Relaxed crystal structures

ZnInAlS4 (Imma), relaxed in r2SCAN+rVV10:
{"group": "Imma", "cell": {"a": 7.247, "b": 7.306, "c": 10.332}, "sites": [["Zn", "4e", 0, 0.25, 0.1246], ["In", "4b", 0, 0, 0.5], ["Al", "4d", 0.25, 0.25, 0.75], ["S", "8h", 0, -0.0225, 0.2491], ["S", "8i", 0.2524, 0.25, -0.0158]]}

MgInAlS4 (Imma), relaxed in r2SCAN:
{"group": "Imma", "cell": {"a": 7.442, "b": 7.347, "c": 10.423}, "sites": [["Al", "4e", 0, 0.25, 0.1167], ["Mg", "4b", 0, 0, 0.5], ["In", "4d", 0.25, 0.25, 0.75], ["S", "8h", 0, 0.001, 0.2531], ["S", "8i", 0.2575, 0.25, -0.0007]]}

LiInSiS4 (Imma), relaxed in r2SCAN+rVV10:
{"group": "Imma", "cell": {"a": 7.437, "b": 7.067, "c": 10.095}, "sites": [["Si", "4e", 0, 0.25, 0.1127], ["Li", "4b", 0, 0, 0.5], ["In", "4d", 0.25, 0.25, 0.75], ["S", "8h", 0, 0.0104, 0.2535], ["S", "8i", 0.2458, 0.25, 0.0086]]}

MgInAlS4 (P2/m), relaxed in r2SCAN+rVV10:
{"group": "P2/m", "cell": {"a": 6.585, "b": 3.783, "c": 12.64, "beta": 100.32}, "sites": [["Al", "2m", 0.233, 0, 0.7101], ["Mg", "1a", 0, 0, 0], ["Mg", "1e", 0.5, 0.5, 0], ["In", "2n", 0.2637, 0.5, 0.29], ["S", "2n", 0.3559, 0.5, 0.6315], ["S", "2m", 0.1072, 0, 0.3767], ["S", "2m", 0.2949, 0, 0.8847], ["S", "2n", 0.2035, 0.5, 0.1002]]}

MgInAlS4 (Imma), relaxed in vdW-DF3-opt2:
{"group": "Imma", "cell": {"a": 7.441, "b": 7.35, "c": 10.428}, "sites": [["Al", "4e", 0, 0.25, 0.1165], ["Mg", "4b", 0, 0, 0.5], ["In", "4d", 0.25, 0.25, 0.75], ["S", "8h", 0, 0.0018, 0.254], ["S", "8i", 0.259, 0.25, -0.0003]]}
